Relaxed structures: Fm-3m Pt(100) on Cmc21 Bi2GeO5(100)

4 cells of Pt(100) on 1 of Bi2GeO5(100), with [01-1] along [001]; the film is strained by −1.5% and −3.8% in the plane and +3.8% along its normal. The learned potential PET-MAD placed the film on the substrate, for up to three pairs of terminations. DFT then relaxed up to 6 Å on each side of the interface, with the rest of the substrate held and the rest of the film rigid, and the same atoms of each slab alone.

The interface (Bi12Ge6O30Pt24), relaxed in r2SCAN+rVV10:
72
Lattice="5.356 0 0 0 5.4836 0 0 0 48" pbc="T T F"
O 4.488 0.635 6.649
O 1.809 4.865 6.647
Bi 2.648 1.027 7.541
Bi 5.326 4.469 7.536
O 0.733 0.476 9.028
O 3.412 5.013 9.026
O 3.947 2.351 9.86
O 1.27 3.139 9.857
Ge 0.226 1.696 10.147
Ge 2.904 3.795 10.145
O 0.362 1.156 11.794
O 3.04 4.335 11.792
Bi 2.695 1.226 12.792
Bi 0.017 4.258 12.792
O 4.139 0.052 14.062
O 1.461 2.69 14.091
O 4.139 2.794 14.091
O 1.461 5.431 14.062
Bi 0.017 1.516 15.361
Bi 2.695 3.968 15.361
O 3.13 1.806 16.474
O 0.452 3.678 16.474
O 1.132 0.492 17.994
Ge 2.844 1.027 17.994
Ge 0.166 4.457 17.994
O 3.81 4.992 17.994
O 3.13 1.806 19.515
O 0.452 3.678 19.515
Bi 0.017 1.516 20.628
Bi 2.695 3.968 20.628
O 4.139 0.052 21.927
O 1.461 2.69 21.898
O 4.139 2.794 21.898
O 1.461 5.431 21.927
Bi 2.695 1.226 23.197
Bi 0.017 4.258 23.197
O 2.946 4.361 24.118
O 0.428 1.062 24.3
Ge 2.865 3.838 25.772
Ge 0.18 1.758 25.868
O 3.871 2.365 25.957
O 1.188 3.253 26.095
O 3.422 5.012 26.895
O 0.555 0.805 27.273
Bi 5.155 4.428 28.3
Bi 2.445 1.331 28.734
O 1.803 4.813 29.154
O 4.353 0.507 29.583
Pt 1.76 1.912 31.217
Pt 4.478 1.979 31.245
Pt 1.692 4.609 31.201
Pt 4.368 4.594 31.201
Pt 0.398 0.563 33.285
Pt 3.072 0.565 33.275
Pt 0.377 3.324 33.257
Pt 3.063 3.321 33.275
Pt 1.727 1.948 35.307
Pt 4.406 1.955 35.296
Pt 1.713 4.684 35.294
Pt 4.391 4.699 35.332
Pt 0.378 0.579 37.346
Pt 3.056 0.579 37.346
Pt 0.378 3.321 37.346
Pt 3.056 3.321 37.346
Pt 1.716 1.949 39.382
Pt 4.394 1.949 39.382
Pt 1.716 4.691 39.382
Pt 4.394 4.691 39.382
Pt 0.377 0.58 41.37
Pt 3.055 0.58 41.37
Pt 0.377 3.322 41.37
Pt 3.055 3.322 41.37

The strained slab of Fm-3m Pt(100) alone (Pt24), relaxed in r2SCAN+rVV10:
24
Lattice="5.356 0 0 0 5.4836 0 0 0 24" pbc="T T F"
Pt 1.683 1.92 6.953
Pt 4.362 1.923 6.953
Pt 1.683 4.662 6.953
Pt 4.361 4.665 6.953
Pt 0.344 0.55 8.944
Pt 3.022 0.55 8.944
Pt 0.344 3.292 8.944
Pt 3.022 3.292 8.944
Pt 1.682 1.919 10.968
Pt 4.36 1.92 10.968
Pt 1.682 4.661 10.968
Pt 4.36 4.662 10.968
Pt 0.342 0.547 13.012
Pt 3.02 0.547 13.012
Pt 0.342 3.289 13.012
Pt 3.02 3.289 13.012
Pt 1.68 1.918 15.048
Pt 4.358 1.918 15.048
Pt 1.68 4.659 15.048
Pt 4.358 4.659 15.048
Pt 0.341 0.549 17.036
Pt 3.019 0.549 17.036
Pt 0.341 3.291 17.036
Pt 3.019 3.291 17.036
